Relaxed structures: P63/mmc Ti(0001) on Fm-3m NiSi2(111)

7 cells of Ti(0001) on 4 of NiSi2(111), with [41-50] along [10-1]; the film is strained by −1.9% and −1.9% in the plane and +1.2% along its normal. The learned potential PET-MAD placed the film on the substrate, for up to three pairs of terminations. DFT then relaxed up to 6 Å on each side of the interface, with the rest of the substrate held and the rest of the film rigid, and the same atoms of each slab alone.

The interface (Ni16Si32Ti35), relaxed in r2SCAN+rVV10:
83
Lattice="7.6007 0 0 -3.8004 6.5824 0 0 0 35.84" pbc="T T F"
Si -0.003 2.198 6.962
Si 3.797 2.198 6.962
Si -1.903 5.489 6.962
Si 1.897 5.489 6.962
Ni 3.797 0.004 7.722
Ni 7.597 0.004 7.722
Ni 1.897 3.296 7.722
Ni 5.697 3.296 7.722
Si 1.897 1.102 8.442
Si 5.697 1.102 8.442
Si -0.003 4.393 8.442
Si 3.797 4.393 8.442
Si 3.798 0.001 10.01
Si 7.598 0.001 10.01
Si 1.898 3.292 10.01
Si 5.698 3.292 10.01
Ni 1.897 1.099 10.806
Ni 5.698 1.099 10.806
Ni -0.003 4.39 10.806
Ni 3.798 4.39 10.806
Si -0.002 2.196 11.556
Si 3.798 2.196 11.556
Si -1.902 5.487 11.556
Si 1.898 5.487 11.556
Si 1.888 1.077 13.115
Si 5.684 1.118 13.116
Si 0.021 4.391 13.114
Si 3.798 4.389 13.116
Ni -0.002 2.195 13.876
Ni 3.754 2.196 13.898
Ni -1.881 5.449 13.896
Ni 1.919 5.523 13.896
Si 0.043 0.012 14.68
Si 3.798 0.001 14.707
Si 5.684 3.247 14.679
Si 1.864 3.328 14.683
Si -0.003 2.195 16.199
Si 3.727 2.201 16.217
Si -1.872 5.424 16.216
Si 1.937 5.545 16.216
Ni 0.163 0.027 16.987
Ni 5.637 3.136 16.986
Ni 1.79 3.426 16.993
Ni 3.797 0.002 17.06
Si 5.81 0.892 17.739
Si 2.021 1.3 17.741
Si -0.241 4.397 17.74
Si 3.798 4.389 17.71
Ti -0.003 2.195 19.149
Ti 2.625 3.208 19.744
Ti -2.194 3.954 19.742
Ti 3.366 5.998 19.74
Ti 2.202 0.122 19.893
Ti 4.707 1.321 19.898
Ti 0.689 5.133 19.895
Ti 6.552 0.986 21.909
Ti 1.563 1.891 21.907
Ti -0.526 3.699 21.909
Ti 4.277 2.828 22.119
Ti 2.208 4.752 22.117
Ti -2.696 5.582 22.116
Ti -0.005 6.581 22.189
Ti 2.167 0.313 24.418
Ti 4.881 1.254 24.418
Ti -0.005 2.194 24.418
Ti 2.709 3.134 24.418
Ti -2.177 4.075 24.418
Ti 0.538 5.015 24.418
Ti 3.252 5.955 24.418
Ti 6.513 0.938 26.803
Ti 1.627 1.878 26.803
Ti 4.341 2.818 26.803
Ti -0.545 3.759 26.803
Ti 2.169 4.699 26.803
Ti -2.717 5.639 26.803
Ti -0.002 6.58 26.803
Ti 2.171 0.309 29.001
Ti 4.885 1.249 29.001
Ti -0.001 2.19 29.001
Ti 2.714 3.13 29.001
Ti -2.172 4.07 29.001
Ti 0.542 5.011 29.001
Ti 3.257 5.951 29.001

The strained slab of P63/mmc Ti(0001) alone (Ti35), relaxed in r2SCAN+rVV10:
35
Lattice="7.6007 0 0 -3.8004 6.5824 0 0 0 22.4" pbc="T T F"
Ti 2.172 0.315 6.611
Ti 4.886 1.256 6.611
Ti 0 2.196 6.611
Ti 2.715 3.136 6.611
Ti -2.172 4.077 6.611
Ti 0.543 5.017 6.611
Ti 3.257 5.957 6.611
Ti 3.8 0.001 8.797
Ti 6.514 0.941 8.797
Ti 1.628 1.882 8.797
Ti 4.343 2.822 8.797
Ti -0.543 3.762 8.797
Ti 2.171 4.703 8.797
Ti -2.715 5.643 8.797
Ti 2.173 0.317 11.196
Ti 4.888 1.257 11.196
Ti 0.001 2.198 11.196
Ti 2.716 3.138 11.196
Ti -2.17 4.078 11.196
Ti 0.544 5.019 11.196
Ti 3.259 5.959 11.196
Ti 3.805 0.001 13.581
Ti 6.519 0.941 13.581
Ti 1.633 1.882 13.581
Ti 4.348 2.822 13.581
Ti -0.538 3.762 13.581
Ti 2.176 4.703 13.581
Ti -2.71 5.643 13.581
Ti 2.178 0.313 15.779
Ti 4.892 1.253 15.779
Ti 0.006 2.193 15.779
Ti 2.72 3.134 15.779
Ti -2.166 4.074 15.779
Ti 0.549 5.014 15.779
Ti 3.263 5.955 15.779
